Relaxed structures: NaLiRaSnSe4

A uniaxial stress strained NaLiRaSnSe4 along [001]. Positive strain is tensile. The atoms and the rest of the lattice relaxed, so that the only stress is the imposed one.

NaLiRaSnSe4 (I-4), relaxed in r2SCAN+D3(BJ)+SOC:
{"group": "I-4", "cell": {"a": 7.351, "c": 8.525}, "sites": [["Li", "2d", 0, 0.5, 0.75], ["Na", "2c", 0, 0.5, 0.25], ["Ra", "2a", 0, 0, 0], ["Se", "8g", 0.185, 0.785, 0.6681], ["Sn", "2b", 0, 0, 0.5]]}

NaLiRaSnSe4 (I-4), +1.2% uniaxial strain along [001], relaxed in r2SCAN:
{"group": "I-4", "cell": {"a": 7.37, "c": 8.745}, "sites": [["Li", "2d", 0, 0.5, 0.75], ["Na", "2c", 0, 0.5, 0.25], ["Ra", "2a", 0, 0, 0], ["Se", "8g", 0.1837, 0.7863, 0.6664], ["Sn", "2b", 0, 0, 0.5]]}

NaLiRaSnSe4 (I-4), +1.2% uniaxial strain along [001], relaxed in PBEsol:
{"group": "I-4", "cell": {"a": 7.324, "c": 8.532}, "sites": [["Li", "2d", 0, 0.5, 0.75], ["Na", "2c", 0, 0.5, 0.25], ["Ra", "2a", 0, 0, 0], ["Se", "8g", 0.1844, 0.7832, 0.67], ["Sn", "2b", 0, 0, 0.5]]}

NaLiRaSnSe4 (I-4), +1.2% uniaxial strain along [001], relaxed in r2SCAN+D3(BJ)+SOC:
{"group": "I-4", "cell": {"a": 7.329, "c": 8.63}, "sites": [["Li", "2d", 0, 0.5, 0.75], ["Na", "2c", 0, 0.5, 0.25], ["Ra", "2a", 0, 0, 0], ["Se", "8g", 0.185, 0.7851, 0.6673], ["Sn", "2b", 0, 0, 0.5]]}

NaLiRaSnSe4 (I-4), +2.4% uniaxial strain along [001], relaxed in r2SCAN:
{"group": "I-4", "cell": {"a": 7.35, "c": 8.849}, "sites": [["Li", "2d", 0, 0.5, 0.75], ["Na", "2c", 0, 0.5, 0.25], ["Ra", "2a", 0, 0, 0], ["Se", "8g", 0.1838, 0.7863, 0.6655], ["Sn", "2b", 0, 0, 0.5]]}

NaLiRaSnSe4 (I-4), +2.4% uniaxial strain along [001], relaxed in PBEsol:
{"group": "I-4", "cell": {"a": 7.304, "c": 8.634}, "sites": [["Li", "2d", 0, 0.5, 0.75], ["Na", "2c", 0, 0.5, 0.25], ["Ra", "2a", 0, 0, 0], ["Se", "8g", 0.1843, 0.7833, 0.6692], ["Sn", "2b", 0, 0, 0.5]]}

NaLiRaSnSe4 (I-4), +2.4% uniaxial strain along [001], relaxed in r2SCAN+D3(BJ)+SOC:
{"group": "I-4", "cell": {"a": 7.309, "c": 8.732}, "sites": [["Li", "2d", 0, 0.5, 0.75], ["Na", "2c", 0, 0.5, 0.25], ["Ra", "2a", 0, 0, 0], ["Se", "8g", 0.1849, 0.7851, 0.6665], ["Sn", "2b", 0, 0, 0.5]]}

NaLiRaSnSe4 (I-4), +3.6% uniaxial strain along [001], relaxed in r2SCAN:
{"group": "I-4", "cell": {"a": 7.329, "c": 8.953}, "sites": [["Li", "2d", 0, 0.5, 0.75], ["Na", "2c", 0, 0.5, 0.25], ["Ra", "2a", 0, 0, 0], ["Se", "8g", 0.1838, 0.7862, 0.6645], ["Sn", "2b", 0, 0, 0.5]]}

NaLiRaSnSe4 (I-4), +3.6% uniaxial strain along [001], relaxed in PBEsol:
{"group": "I-4", "cell": {"a": 7.284, "c": 8.735}, "sites": [["Li", "2d", 0, 0.5, 0.75], ["Na", "2c", 0, 0.5, 0.25], ["Ra", "2a", 0, 0, 0], ["Se", "8g", 0.1843, 0.7834, 0.6683], ["Sn", "2b", 0, 0, 0.5]]}

NaLiRaSnSe4 (I-4), +3.6% uniaxial strain along [001], relaxed in r2SCAN+D3(BJ)+SOC:
{"group": "I-4", "cell": {"a": 7.288, "c": 8.835}, "sites": [["Li", "2d", 0, 0.5, 0.75], ["Na", "2c", 0, 0.5, 0.25], ["Ra", "2a", 0, 0, 0], ["Se", "8g", 0.1849, 0.7851, 0.6656], ["Sn", "2b", 0, 0, 0.5]]}

NaLiRaSnSe4 (I-4), +3.6% uniaxial strain along [001], other dimensions held, relaxed in r2SCAN:
{"group": "I-4", "cell": {"a": 7.393, "c": 8.953}, "sites": [["Li", "2d", 0, 0.5, 0.75], ["Na", "2c", 0, 0.5, 0.25], ["Ra", "2a", 0, 0, 0], ["Se", "8g", 0.1828, 0.7873, 0.6644], ["Sn", "2b", 0, 0, 0.5]]}

NaLiRaSnSe4 (I-4), +3.6% uniaxial strain along [001], other dimensions held, relaxed in PBEsol:
{"group": "I-4", "cell": {"a": 7.344, "c": 8.735}, "sites": [["Li", "2d", 0, 0.5, 0.75], ["Na", "2c", 0, 0.5, 0.25], ["Ra", "2a", 0, 0, 0], ["Se", "8g", 0.1833, 0.7844, 0.6683], ["Sn", "2b", 0, 0, 0.5]]}

NaLiRaSnSe4 (I-4), +3.6% uniaxial strain along [001], other dimensions held, relaxed in r2SCAN+D3(BJ)+SOC:
{"group": "I-4", "cell": {"a": 7.35, "c": 8.835}, "sites": [["Li", "2d", 0, 0.5, 0.75], ["Na", "2c", 0, 0.5, 0.25], ["Ra", "2a", 0, 0, 0], ["Se", "8g", 0.184, 0.7862, 0.6655], ["Sn", "2b", 0, 0, 0.5]]}
